Relaxed surfaces of Ga3TeY15S11 (P1)

Miller indices refer to the conventional cell with roughly a = 6.9 Å, b = 10.6 Å, c = 10.6 Å, alpha = 73.4°, beta = 109.1°, gamma = 109.1°. A slab's termination, or an adsorbate's site, needn't be the most stable one. Unless it was free, the lattice is the bulk crystal's, which may come from another functional.

A (11-3) slab (12 Ga, 44 S, 4 Te and 60 Y atoms), relaxed in r2SCAN with the first 60 atoms held:
120
Lattice="14.465 0 0 3.3276 16.6217 0 0 0 24.11" pbc="T T F"
Y 13.333 8.87 10.483
S 6.097 1.657 10.648
Y 12.257 3.302 10.644
Ga 9.518 3.87 10.646
Y 6.825 4.408 10.647
Te 3.893 4.982 10.631
Y 15.413 5.569 10.633
S 7.212 7.215 10.639
Ga 10.558 9.421 10.644
Y 7.792 9.971 10.65
S 5.021 10.576 10.632
Y 16.676 11.08 10.647
S 13.924 11.634 10.648
Y 11.123 12.178 10.648
S 8.309 12.749 10.578
Y 8.911 15.504 10.643
S 6.123 16.006 10.626
Y 3.335 16.615 10.632
S 11.717 0.537 10.665
Y 3.297 2.056 10.671
S 15.01 2.766 10.672
S 12.75 6.092 10.655
Y 10.003 6.656 10.66
Y 4.486 7.91 10.655
S 16.123 8.315 10.667
Y 5.553 13.297 10.654
S 17.22 13.849 10.712
Y 14.439 14.41 10.654
Ga 11.671 14.943 10.66
Y 8.91 1.098 10.794
Y 8.324 12.745 13.316
S 14.437 0.002 13.411
Y 11.681 0.55 13.487
S 8.884 1.102 13.545
Y 6.103 1.663 13.487
Ga 3.335 2.196 13.493
Y 0.575 2.757 13.476
S 12.252 3.259 13.459
Y 9.464 3.868 13.465
S 6.708 4.412 13.498
S 15.553 5.532 13.481
Y 12.753 5.931 13.504
S 10.001 6.641 13.505
Y 7.248 7.177 13.477
Ga 4.509 7.745 13.479
Y 1.816 8.283 13.48
Te 13.349 8.857 13.463
Y 10.405 9.444 13.466
S 7.741 9.967 13.488
Y 4.994 10.531 13.493
S 16.668 11.09 13.472
Y 13.942 11.785 13.488
S 11.114 12.19 13.5
Ga 5.549 13.296 13.477
Y 2.783 13.846 13.483
S 14.477 14.451 13.465
Y 11.667 14.955 13.48
S 8.915 15.509 13.481
Y 6.114 16.053 13.481
Y 3.901 4.973 13.627
Te 8.85 1.115 6.988
Ga 15.545 5.549 7.645
Y 3.862 5.01 7.74
S 9.968 6.685 7.674
S 13.304 8.873 7.696
S 7.77 9.976 7.724
Ga 16.675 11.081 7.685
S 11.082 12.17 7.671
Ga 3.341 16.612 7.669
S 3.377 2.189 7.786
S 12.225 3.341 7.809
S 6.659 4.462 7.754
S 4.526 7.765 7.78
S 5.631 13.274 7.805
S 14.441 14.386 7.821
S 8.867 15.492 7.763
Y 15.009 2.77 7.949
Y 9.501 3.983 7.922
Y 1.665 8.315 7.93
Y 10.563 9.42 7.927
Y 11.675 14.843 7.934
Y 11.737 0.537 7.978
Y 6.026 1.669 8.024
Y 12.752 6.104 7.967
Y 7.237 7.225 8.03
Y 4.989 10.541 7.97
Y 13.886 11.634 7.972
Y 8.341 12.728 7.993
Y 2.778 13.843 7.982
Y 6.102 16.041 7.963
Y 0.019 0.006 16.102
Y 6.674 4.421 16.116
Y 7.718 9.829 16.111
Y 8.891 15.651 16.102
Y 8.918 1.108 16.182
Y 3.304 2.211 16.201
Y 12.241 3.304 16.196
Y 1.127 5.521 16.163
Y 10.024 6.62 16.163
Y 4.43 7.75 16.197
Y 2.255 11.064 16.15
Y 11.221 12.169 16.162
Y 5.412 13.328 16.197
Y 14.452 14.415 16.195
S 0.58 2.757 16.33
S 9.381 3.883 16.318
S 10.474 9.402 16.31
S 17.223 13.859 16.338
S 11.601 14.995 16.3
S 6.128 1.695 16.413
S 7.234 7.145 16.404
S 1.711 8.289 16.36
Y 13.359 8.852 16.398
S 5.005 10.5 16.427
S 6.118 16.081 16.412
Ga 11.697 0.549 16.465
S 3.93 4.968 16.502
Ga 12.804 6.07 16.494
Ga 13.95 11.629 16.489
Te 8.325 12.74 16.948

A (-231) slab (12 Ga, 44 S, 4 Te and 60 Y atoms), relaxed in r2SCAN with the first 60 atoms held:
120
Lattice="14.4405 0 0 3.2977 16.6277 0 0 0 24.1267" pbc="T T F"
Y 14.413 14.423 10.487
Y 8.885 1.112 10.647
Ga 6.117 1.65 10.639
Y 3.321 2.056 10.648
Y 12.216 3.331 10.631
Y 6.8 4.404 10.629
Te 3.862 4.993 10.638
Y 9.969 6.655 10.631
Ga 7.206 7.215 10.577
Y 4.468 7.918 10.63
S 1.652 8.323 10.618
Y 13.307 8.87 10.619
S 10.558 9.417 10.649
Y 7.77 9.985 10.648
S 4.974 10.591 10.63
Ga 8.303 12.755 10.647
Y 5.534 13.305 10.642
S 2.765 13.849 10.603
S 11.654 14.97 10.646
Y 8.854 15.514 10.634
S 6.045 16.026 10.614
Y 17.733 16.616 10.616
S 11.658 0.57 10.658
S 0.557 2.766 10.681
S 9.498 3.867 10.657
Y 15.381 5.583 10.655
S 12.695 6.116 10.669
Y 2.207 11.091 10.657
S 13.862 11.636 10.66
Y 11.07 12.199 10.803
Y 7.206 7.215 13.323
Ga 14.44 0.008 13.414
S 9.999 6.641 13.44
Y 11.701 0.711 13.467
S 8.886 1.115 13.454
Y 6.1 1.662 13.456
S 3.351 2.209 13.486
Y 0.563 2.777 13.485
S 12.207 3.383 13.467
Y 9.44 3.883 13.494
S 6.655 4.428 13.497
Ga 15.537 5.547 13.483
Y 12.768 6.098 13.479
S 4.447 7.762 13.483
Y 1.647 8.307 13.47
S 13.279 8.819 13.451
Y 10.526 9.408 13.453
S 7.748 9.99 13.495
Y 4.976 10.532 13.483
Ga 2.208 11.07 13.476
Y 13.852 11.476 13.484
S 11.088 12.185 13.517
Y 8.307 12.751 13.467
S 5.589 13.287 13.494
Y 2.891 13.823 13.465
Te 14.393 14.413 13.474
Y 11.471 15.003 13.491
S 8.786 15.536 13.505
Y 6.06 16.075 13.468
Y 3.863 4.991 13.64
Te 11.08 12.199 7.317
S 6.622 4.439 7.632
Ga 14.409 14.436 7.612
S 3.315 2.215 7.705
Ga 12.209 3.331 7.665
S 4.42 7.771 7.683
Ga 13.309 8.848 7.673
S 7.691 9.977 7.687
S 5.485 13.316 7.723
S 8.786 15.559 7.69
S 8.863 1.164 7.765
Y 3.862 4.996 7.792
S 1.158 5.527 7.775
S 9.942 6.616 7.751
S 2.31 11.066 7.798
S 3.373 16.625 7.781
Y 11.685 0.571 7.93
Y 6.115 1.67 7.931
Y 12.763 6.089 7.944
Y 7.212 7.203 7.882
Y 14.007 11.605 7.928
Y 8.194 12.775 7.923
Y 17.18 13.877 7.944
Y 14.98 2.775 8.004
Y 9.417 3.885 7.969
Y 16.084 8.307 7.964
Y 10.475 9.291 7.972
Y 4.996 10.518 8.015
Y 11.617 15.124 7.967
Y 6.077 16.092 8.005
Y 14.427 0.009 16.143
Y 3.294 2.199 16.102
Y 12.252 3.319 16.146
Y 4.264 7.813 16.103
Y 13.336 8.858 16.135
Y 5.511 13.317 16.103
Y 8.901 1.097 16.174
Y 6.654 4.279 16.166
Y 15.523 5.535 16.199
Y 10.119 6.624 16.166
Y 7.795 10.117 16.155
Y 16.615 11.093 16.184
Y 11.098 12.196 16.211
Y 8.839 15.522 16.163
S 11.706 0.553 16.345
S 6.01 1.632 16.313
S 12.825 6.08 16.346
S 8.231 12.809 16.329
S 0.584 2.754 16.443
Ga 9.462 3.852 16.442
S 3.849 4.959 16.449
Ga 10.556 9.433 16.42
S 4.963 10.57 16.371
S 13.891 11.628 16.365
S 2.787 13.857 16.447
Y 14.411 14.412 16.391
S 6.067 16.072 16.384
S 16.07 8.319 16.471
Ga 11.624 14.969 16.496
Te 7.142 7.216 16.729

A (122) slab (12 Ga, 44 S, 4 Te and 60 Y atoms), relaxed in r2SCAN with the first 60 atoms held:
120
Lattice="12.6749 0 0 -6.312 19.0207 0 0 0 24.0985" pbc="T T F"
Y 10.152 1.265 10.475
Ga 0.004 0.01 10.624
Y 6.338 0.002 10.646
Y 1.262 2.533 10.641
S 7.589 2.512 10.63
Y 5.074 3.826 10.64
S 11.397 3.801 10.631
Y 8.786 4.947 10.637
S 2.585 5.043 10.635
Y 0.137 6.3 10.633
Ga 6.333 6.351 10.641
Y 3.81 7.618 10.639
Te 10.129 7.633 10.636
S 1.304 8.916 10.63
Y 7.456 8.952 10.643
S 5.001 10.165 10.64
Y -1.193 10.297 10.646
S -3.78 11.413 10.643
Y 2.533 11.442 10.635
Y 6.35 12.701 10.63
Ga 0.036 12.753 10.644
S 3.806 13.996 10.582
S -5.046 15.251 10.644
Y 1.288 15.254 10.622
S -1.269 16.487 10.649
Y 5.09 16.52 10.635
S 2.569 17.749 10.634
Y -3.79 17.762 10.638
S 3.788 1.299 10.692
Y -2.512 13.969 10.798
Y 3.83 13.95 13.301
S 3.796 7.66 13.407
Y 1.278 8.918 13.447
Ga 6.357 12.694 13.449
Ga 6.323 0.014 13.466
Y 3.8 1.282 13.464
Te 10.119 1.297 13.461
S 1.294 2.58 13.455
Y 7.446 2.616 13.468
S 4.991 3.829 13.465
Y -1.203 3.961 13.472
Y 2.523 5.106 13.461
S 8.885 5.077 13.468
Ga 0.026 6.416 13.47
Y 6.34 6.365 13.455
S 7.619 8.915 13.469
S -1.279 10.151 13.474
Y 5.08 10.184 13.46
S 2.559 11.412 13.459
Y 8.875 11.426 13.463
Y 0.016 12.686 13.471
S -2.535 13.984 13.517
S 1.267 15.196 13.455
Y 7.615 15.217 13.467
Y -1.248 16.511 13.466
S 5.075 16.485 13.457
Y 2.464 17.632 13.462
S -3.737 17.727 13.46
Y -6.185 18.984 13.458
Y -2.522 7.632 13.623
Te -2.528 13.964 7.245
Ga 6.343 0.054 7.649
Ga 0.037 6.331 7.599
S 10.157 1.306 7.672
S 8.865 5.06 7.736
Y -2.476 7.579 7.735
S 7.601 8.831 7.728
S 2.565 11.393 7.742
Ga 6.34 12.682 7.674
S 5.045 16.539 7.734
S 1.294 2.541 7.766
S 5.062 3.819 7.759
S 3.825 7.624 7.759
S -1.241 10.142 7.768
S 1.33 15.238 7.774
S -3.795 17.785 7.786
Y 0.013 0.03 7.931
Y 6.329 6.33 7.948
Y 0.133 12.647 7.936
Y 3.834 13.96 7.944
Y 3.812 1.281 8.016
Y 7.595 2.554 7.958
Y -1.242 3.827 7.956
Y 2.553 5.077 7.967
Y 1.289 8.854 7.964
Y 5.077 10.16 7.971
Y 8.816 11.306 7.978
Y 7.488 15.286 7.977
Y -1.198 16.602 7.974
Y 2.537 17.789 7.96
Y 1.282 2.571 16.124
Y 5.061 3.85 16.131
Y 8.853 5.094 16.139
Y 3.824 7.603 16.082
Y 7.6 8.867 16.134
Y -1.246 10.158 16.14
Y 2.487 11.313 16.124
Y 1.142 15.278 16.134
Y 5.156 16.609 16.137
Y -3.78 17.792 16.132
Y 6.32 0.039 16.155
Y 0.017 6.354 16.17
Y 6.464 12.632 16.154
Y -2.508 13.951 16.157
S 3.81 1.317 16.34
S 2.53 5.088 16.345
S 1.288 8.848 16.342
S 5.081 10.135 16.308
S -5.007 15.234 16.315
S 2.527 17.782 16.337
Y 10.176 1.291 16.363
S 7.598 2.551 16.367
S -1.271 3.848 16.371
Ga 6.339 6.353 16.438
S -2.515 7.631 16.428
S -3.772 11.389 16.354
Ga 0 12.682 16.438
S -1.295 16.537 16.369
Ga 0.033 0.06 16.498
Te 3.815 13.972 16.849

A (01-1) slab (6 Ga, 22 S, 2 Te and 30 Y atoms), relaxed in r2SCAN with the first 24 atoms held:
60
Lattice="6.9376 0 0 0.056 15.4919 0 0 0 26.7722" pbc="T T F"
Y 3.411 1.519 11.313
S 2.35 4.154 11.455
Y 1.144 6.718 11.474
S 6.935 9.291 11.499
Y 5.832 11.881 11.465
S 4.652 14.445 11.477
Y 0.127 3.155 12.649
S 1.162 0.517 12.749
Y 4.629 8.258 12.724
Y 2.354 13.428 12.73
S 5.806 5.691 12.752
S 3.535 10.865 12.785
Te 4.609 2.063 13.987
Y 3.422 4.803 14.019
S 2.273 7.267 13.994
Y 1.183 9.812 14.006
S 6.976 12.337 13.992
Y 5.882 14.826 14.013
S 5.793 8.774 15.194
Y 2.179 0.968 15.337
S 1.168 3.628 15.261
Y 6.924 6.19 15.274
Y 4.645 11.355 15.275
S 3.52 13.937 15.253
Te 1.097 9.777 7.139
S 3.334 4.533 7.596
S 5.629 14.935 7.605
Y 4.452 1.986 7.842
Y 2.218 7.012 7.842
Y 6.726 12.452 7.854
S 2.238 1.001 8.847
S 6.932 6.174 8.947
S 4.621 11.362 8.976
Y 1.22 3.628 9.073
Y 5.847 8.798 9.093
Y 3.544 13.972 9.089
Ga 5.787 2.583 10.13
Ga 3.478 7.746 10.146
Y 6.916 -0.001 10.159
Y 4.645 5.164 10.156
Y 2.363 10.341 10.21
Ga 1.187 12.909 10.151
Ga 4.626 5.175 16.607
Y 3.488 7.757 16.585
Ga 2.331 10.322 16.584
Y 1.19 12.899 16.603
Ga 6.933 15.459 16.645
Y 5.823 2.605 16.756
Y 6.88 9.264 17.604
Y 2.257 4.111 17.657
Y 4.567 14.403 17.664
S 3.475 1.552 17.823
S 1.198 6.736 17.786
S 5.834 11.877 17.795
Y 1.316 0.567 18.906
Y 5.964 5.793 18.882
Y 3.662 10.908 18.868
S 4.811 8.344 19.122
S 0.199 3.198 19.195
S 2.499 13.474 19.154

A (-231) slab (9 Ga, 33 S, 3 Te and 45 Y atoms), relaxed in RPBE with the first 30 atoms held:
90
Lattice="14.5765 0 0 3.3275 16.7854 0 0 0 21.3545" pbc="T T F"
Y 14.543 14.56 10.514
Ga 7.268 7.283 10.596
S 16.239 8.403 10.639
S 2.788 13.981 10.625
S 6.1 16.176 10.639
Y 3.324 16.773 10.628
S 11.766 0.575 10.684
Y 8.974 1.121 10.673
Ga 6.171 1.667 10.663
Y 3.338 2.071 10.667
S 0.558 2.793 10.708
Y 12.327 3.36 10.661
S 9.588 3.904 10.678
Y 6.869 4.445 10.653
Te 3.898 5.04 10.668
Y 15.52 5.638 10.667
S 12.812 6.174 10.692
Y 10.067 6.718 10.658
Y 4.498 8.003 10.653
Y 13.427 8.957 10.651
S 10.654 9.506 10.67
Y 7.841 10.079 10.673
S 5.019 10.693 10.654
Y 2.228 11.196 10.672
S 13.992 11.747 10.685
Ga 8.381 12.875 10.668
Y 5.576 13.433 10.661
S 11.761 15.111 10.668
Y 8.934 15.662 10.655
Y 11.182 12.311 10.84
Te 11.19 12.312 7.292
Ga 12.328 3.362 7.636
S 6.685 4.481 7.604
Ga 14.55 14.571 7.581
S 8.942 1.174 7.747
S 3.352 2.237 7.684
S 10.034 6.682 7.732
S 4.464 7.842 7.665
Ga 13.443 8.933 7.655
S 7.762 10.069 7.663
S 5.544 13.44 7.703
S 8.871 15.708 7.666
S 0.072 -0.001 7.79
Y 3.907 5.036 7.808
S 1.169 5.578 7.777
S 2.331 11.171 7.803
Y 11.791 0.574 7.944
Y 6.173 1.685 7.921
Y 7.278 7.27 7.874
Y 14.149 11.72 7.943
Y 8.272 12.897 7.912
Y 0.563 2.797 8.022
Y 9.494 3.923 8.01
Y 12.881 6.146 7.951
Y 1.68 8.381 7.977
Y 10.558 9.38 8.011
Y 5.047 10.618 8.03
Y 2.786 14.005 7.962
Y 11.718 15.271 8.002
Y 6.14 16.243 8.021
Y 11.783 0.719 13.348
Y 9.5 3.936 13.298
Y 10.588 9.499 13.295
Y 5.075 10.619 13.311
Y 11.58 15.163 13.302
Y 6.171 16.216 13.301
Y 6.141 1.691 13.402
Y 0.571 2.804 13.413
Y 12.84 6.166 13.355
Y 7.259 7.285 13.356
Y 1.682 8.382 13.373
Y 13.96 11.593 13.357
Y 8.366 12.86 13.412
Y 2.928 13.955 13.366
S 12.254 3.423 13.533
S 13.341 8.921 13.52
Ga 0.015 0.013 13.645
S 8.943 1.161 13.599
S 3.39 2.224 13.601
Y 3.929 5.038 13.569
S 10.061 6.719 13.611
S 4.513 7.838 13.581
S 5.649 13.413 13.58
S 6.755 4.48 13.681
Ga 15.673 5.603 13.728
S 7.86 10.055 13.672
Ga 2.241 11.166 13.673
S 11.152 12.281 13.671
S 8.924 15.672 13.699
Te 14.498 14.558 13.922

A (-231) slab (9 Ga, 33 S, 3 Te and 45 Y atoms), relaxed in RPBE with the first 59 atoms held:
90
Lattice="14.5765 0 0 3.3275 16.7854 0 0 0 21.3545" pbc="T T F"
Te 11.19 12.312 6.042
Ga 14.55 14.571 6.331
S 3.352 2.237 6.434
Ga 12.328 3.362 6.386
S 6.685 4.481 6.354
S 4.464 7.842 6.415
Ga 13.443 8.933 6.405
S 7.762 10.069 6.413
S 8.871 15.708 6.416
S 0.072 -0.001 6.54
S 8.942 1.174 6.497
S 1.169 5.578 6.527
S 10.034 6.682 6.482
S 5.544 13.44 6.453
Y 3.907 5.036 6.558
Y 7.278 7.27 6.624
S 2.331 11.171 6.553
Y 11.791 0.574 6.694
Y 6.173 1.685 6.671
Y 12.881 6.146 6.701
Y 1.68 8.381 6.727
Y 14.149 11.72 6.693
Y 8.272 12.897 6.662
Y 2.786 14.005 6.712
Y 0.563 2.797 6.772
Y 9.494 3.923 6.76
Y 10.558 9.38 6.761
Y 5.047 10.618 6.78
Y 11.718 15.271 6.752
Y 6.14 16.243 6.771
Ga 7.268 7.283 9.346
Y 14.543 14.56 9.264
S 11.766 0.575 9.434
Y 8.974 1.121 9.423
Ga 6.171 1.667 9.413
Y 3.338 2.071 9.417
Y 12.327 3.36 9.411
S 9.588 3.904 9.428
Y 6.869 4.445 9.403
Te 3.898 5.04 9.418
Y 15.52 5.638 9.417
S 12.812 6.174 9.442
Y 10.067 6.718 9.408
Y 4.498 8.003 9.403
S 16.239 8.403 9.389
Y 13.427 8.957 9.401
S 10.654 9.506 9.42
Y 7.841 10.079 9.423
S 5.019 10.693 9.404
Y 2.228 11.196 9.422
S 13.992 11.747 9.435
Ga 8.381 12.875 9.418
Y 5.576 13.433 9.411
S 2.788 13.981 9.375
S 11.761 15.111 9.418
Y 8.934 15.662 9.405
S 6.1 16.176 9.389
Y 3.324 16.773 9.378
S 0.558 2.793 9.458
Y 11.178 12.313 9.391
Y 9.497 3.937 12.048
Y 10.588 9.507 12.034
Y 11.581 15.15 12.04
Y 11.781 0.72 12.099
Y 12.838 6.168 12.105
Y 7.257 7.286 12.106
Y 1.679 8.384 12.123
Y 5.073 10.621 12.06
Y 13.95 11.601 12.097
Y 2.928 13.956 12.116
Y 6.171 16.216 12.051
Y 6.141 1.691 12.151
Y 0.57 2.805 12.163
Y 8.377 12.858 12.152
S 12.252 3.424 12.283
Y 3.927 5.038 12.32
S 4.511 7.84 12.332
S 13.336 8.928 12.268
S 11.157 12.284 12.318
S 5.653 13.412 12.329
Ga 0.015 0.013 12.395
S 8.941 1.16 12.35
S 3.389 2.223 12.352
S 6.753 4.481 12.432
S 10.059 6.723 12.363
S 7.863 10.059 12.42
Ga 2.236 11.168 12.422
S 8.927 15.666 12.445
Ga 15.669 5.605 12.48
Te 14.497 14.558 12.673

A (-231) slab (9 Ga, 33 S, 3 Te and 45 Y atoms), relaxed in RPBE with the first 59 atoms held:
90
Lattice="14.5765 0 0 3.3275 16.7854 0 0 0 21.3545" pbc="T T F"
Te 14.498 14.558 6.182
S 6.755 4.48 6.424
Ga 15.673 5.603 6.377
S 7.86 10.055 6.432
Ga 2.241 11.166 6.431
S 11.152 12.281 6.433
S 8.924 15.672 6.406
Ga 0.015 0.013 6.459
S 8.943 1.161 6.505
S 3.39 2.224 6.504
Y 3.929 5.038 6.535
S 10.061 6.719 6.493
S 4.513 7.838 6.523
S 5.649 13.413 6.525
S 12.254 3.423 6.572
S 13.341 8.921 6.585
Y 6.141 1.691 6.703
Y 0.571 2.804 6.692
Y 12.84 6.166 6.75
Y 7.259 7.285 6.748
Y 1.682 8.382 6.731
Y 13.96 11.593 6.748
Y 8.366 12.86 6.692
Y 2.928 13.955 6.739
Y 11.783 0.719 6.756
Y 9.5 3.936 6.806
Y 10.588 9.499 6.809
Y 5.075 10.619 6.793
Y 11.58 15.163 6.802
Y 6.171 16.216 6.803
Y 11.182 12.311 9.264
S 11.766 0.575 9.42
Y 8.974 1.121 9.431
Ga 6.171 1.667 9.442
Y 3.338 2.071 9.437
S 0.558 2.793 9.396
Y 12.327 3.36 9.444
S 9.588 3.904 9.426
Te 3.898 5.04 9.437
Y 15.52 5.638 9.437
S 12.812 6.174 9.412
Y 10.067 6.718 9.446
S 10.654 9.506 9.435
Y 7.841 10.079 9.431
Y 2.228 11.196 9.432
S 13.992 11.747 9.42
Ga 8.381 12.875 9.437
Y 5.576 13.433 9.444
S 11.761 15.111 9.436
Y 8.934 15.662 9.449
Y 6.869 4.445 9.452
Ga 7.268 7.283 9.508
Y 4.498 8.003 9.452
S 16.239 8.403 9.465
Y 13.427 8.957 9.454
S 5.019 10.693 9.451
S 2.788 13.981 9.48
S 6.1 16.176 9.465
Y 3.324 16.773 9.476
Y 14.554 14.55 9.463
Y 11.791 0.572 12.15
Y 0.564 2.796 12.081
Y 9.494 3.922 12.094
Y 1.68 8.38 12.126
Y 10.558 9.38 12.093
Y 5.047 10.619 12.075
Y 2.788 14.003 12.132
Y 11.718 15.267 12.09
Y 6.139 16.241 12.084
Y 6.173 1.683 12.184
Y 12.882 6.145 12.154
Y 7.279 7.269 12.23
Y 14.149 11.72 12.152
Y 8.273 12.896 12.194
Y 3.907 5.034 12.296
S 1.17 5.578 12.327
S 2.33 11.172 12.3
S 3.397 16.782 12.313
S 8.945 1.169 12.354
S 3.352 2.235 12.419
S 10.034 6.681 12.372
S 4.465 7.842 12.438
S 7.762 10.067 12.442
S 5.545 13.439 12.402
Ga 14.55 14.569 12.44
S 8.871 15.708 12.439
Ga 12.328 3.36 12.469
S 6.685 4.479 12.502
Ga 13.444 8.933 12.45
Te 11.193 12.313 12.815

A (-231) slab with N added as an adsorbate (9 Ga, 1 N, 33 S, 3 Te and 45 Y atoms), relaxed in RPBE with the first 59 atoms held:
91
Lattice="14.5765 0 0 3.3275 16.7854 0 0 0 21.3545" pbc="T T F"
Te 11.19 12.312 6.042
Ga 14.55 14.571 6.331
S 3.352 2.237 6.434
Ga 12.328 3.362 6.386
S 6.685 4.481 6.354
S 4.464 7.842 6.415
Ga 13.443 8.933 6.405
S 7.762 10.069 6.413
S 8.871 15.708 6.416
S 0.072 -0.001 6.54
S 8.942 1.174 6.497
S 1.169 5.578 6.527
S 10.034 6.682 6.482
S 5.544 13.44 6.453
Y 3.907 5.036 6.558
Y 7.278 7.27 6.624
S 2.331 11.171 6.553
Y 11.791 0.574 6.694
Y 6.173 1.685 6.671
Y 12.881 6.146 6.701
Y 1.68 8.381 6.727
Y 14.149 11.72 6.693
Y 8.272 12.897 6.662
Y 2.786 14.005 6.712
Y 0.563 2.797 6.772
Y 9.494 3.923 6.76
Y 10.558 9.38 6.761
Y 5.047 10.618 6.78
Y 11.718 15.271 6.752
Y 6.14 16.243 6.771
Ga 7.268 7.283 9.346
Y 14.543 14.56 9.264
S 11.766 0.575 9.434
Y 8.974 1.121 9.423
Ga 6.171 1.667 9.413
Y 3.338 2.071 9.417
Y 12.327 3.36 9.411
S 9.588 3.904 9.428
Y 6.869 4.445 9.403
Te 3.898 5.04 9.418
Y 15.52 5.638 9.417
S 12.812 6.174 9.442
Y 10.067 6.718 9.408
Y 4.498 8.003 9.403
S 16.239 8.403 9.389
Y 13.427 8.957 9.401
S 10.654 9.506 9.42
Y 7.841 10.079 9.423
S 5.019 10.693 9.404
Y 2.228 11.196 9.422
S 13.992 11.747 9.435
Ga 8.381 12.875 9.418
Y 5.576 13.433 9.411
S 2.788 13.981 9.375
S 11.761 15.111 9.418
Y 8.934 15.662 9.405
S 6.1 16.176 9.389
Y 3.324 16.773 9.378
S 0.558 2.793 9.458
Y 11.182 12.316 9.392
Y 9.414 3.988 12.038
Y 10.588 9.533 12.033
Y 11.621 15.151 12.045
Y 6.288 16.131 12.031
Y 12.838 6.221 12.105
Y 7.241 7.301 12.105
Y 1.664 8.338 12.127
Y 5.082 10.591 12.059
Y 13.967 11.619 12.094
Y 8.401 12.843 12.146
Y 2.936 13.816 12.104
Y 6.155 1.69 12.157
S 12.098 3.588 12.18
Y 11.957 0.806 12.28
S 8.953 1.187 12.344
Y 15.101 2.681 12.296
Y 3.91 5.024 12.326
S 4.496 7.823 12.329
S 13.334 8.957 12.272
S 11.182 12.3 12.315
S 5.673 13.372 12.32
S 3.406 2.186 12.35
S 6.709 4.493 12.447
S 10.037 6.759 12.354
S 7.865 10.061 12.414
Ga 2.238 11.103 12.43
Ga 15.641 5.58 12.495
S 8.992 15.662 12.457
Ga 3.529 16.603 12.535
Te 14.541 14.58 12.685
N 13.762 1.25 13.297

A (-231) slab with N added as an adsorbate (9 Ga, 1 N, 33 S, 3 Te and 45 Y atoms), relaxed in RPBE with the first 59 atoms held:
91
Lattice="14.5765 0 0 3.3275 16.7854 0 0 0 21.3545" pbc="T T F"
Te 14.498 14.558 6.182
S 6.755 4.48 6.424
Ga 15.673 5.603 6.377
S 7.86 10.055 6.432
Ga 2.241 11.166 6.431
S 11.152 12.281 6.433
S 8.924 15.672 6.406
Ga 0.015 0.013 6.459
S 8.943 1.161 6.505
S 3.39 2.224 6.504
Y 3.929 5.038 6.535
S 10.061 6.719 6.493
S 4.513 7.838 6.523
S 5.649 13.413 6.525
S 12.254 3.423 6.572
S 13.341 8.921 6.585
Y 6.141 1.691 6.703
Y 0.571 2.804 6.692
Y 12.84 6.166 6.75
Y 7.259 7.285 6.748
Y 1.682 8.382 6.731
Y 13.96 11.593 6.748
Y 8.366 12.86 6.692
Y 2.928 13.955 6.739
Y 11.783 0.719 6.756
Y 9.5 3.936 6.806
Y 10.588 9.499 6.809
Y 5.075 10.619 6.793
Y 11.58 15.163 6.802
Y 6.171 16.216 6.803
Y 11.182 12.311 9.264
S 11.766 0.575 9.42
Y 8.974 1.121 9.431
Ga 6.171 1.667 9.442
Y 3.338 2.071 9.437
S 0.558 2.793 9.396
Y 12.327 3.36 9.444
S 9.588 3.904 9.426
Te 3.898 5.04 9.437
Y 15.52 5.638 9.437
S 12.812 6.174 9.412
Y 10.067 6.718 9.446
S 10.654 9.506 9.435
Y 7.841 10.079 9.431
Y 2.228 11.196 9.432
S 13.992 11.747 9.42
Ga 8.381 12.875 9.437
Y 5.576 13.433 9.444
S 11.761 15.111 9.436
Y 8.934 15.662 9.449
Y 6.869 4.445 9.452
Ga 7.268 7.283 9.508
Y 4.498 8.003 9.452
S 16.239 8.403 9.465
Y 13.427 8.957 9.454
S 5.019 10.693 9.451
S 2.788 13.981 9.48
S 6.1 16.176 9.465
Y 3.324 16.773 9.476
Y 14.551 14.555 9.423
Y 11.785 0.688 12.135
Y 0.561 2.808 12.079
Y 9.489 3.946 12.091
Y 1.676 8.333 12.128
Y 10.572 9.394 12.101
Y 5.125 10.574 12.065
Y 11.583 15.353 12.071
Y 6.115 16.241 12.09
Y 6.15 1.707 12.179
Y 12.888 6.182 12.157
Y 7.294 7.257 12.23
S 2.457 11.005 12.194
Y 8.285 12.899 12.196
S 8.93 1.212 12.339
Y 3.909 5.011 12.295
S 1.171 5.557 12.336
Y 14.295 11.816 12.295
Y 17.225 13.938 12.288
S 3.371 16.783 12.321
S 3.336 2.225 12.419
S 10.045 6.697 12.368
S 4.485 7.814 12.427
S 5.532 13.418 12.394
Ga 12.33 3.413 12.476
S 6.687 4.483 12.497
Ga 13.466 8.95 12.466
S 7.808 10.061 12.456
S 8.817 15.712 12.451
Ga 14.338 14.739 12.581
Te 11.23 12.347 12.762
N 15.455 13.38 13.332
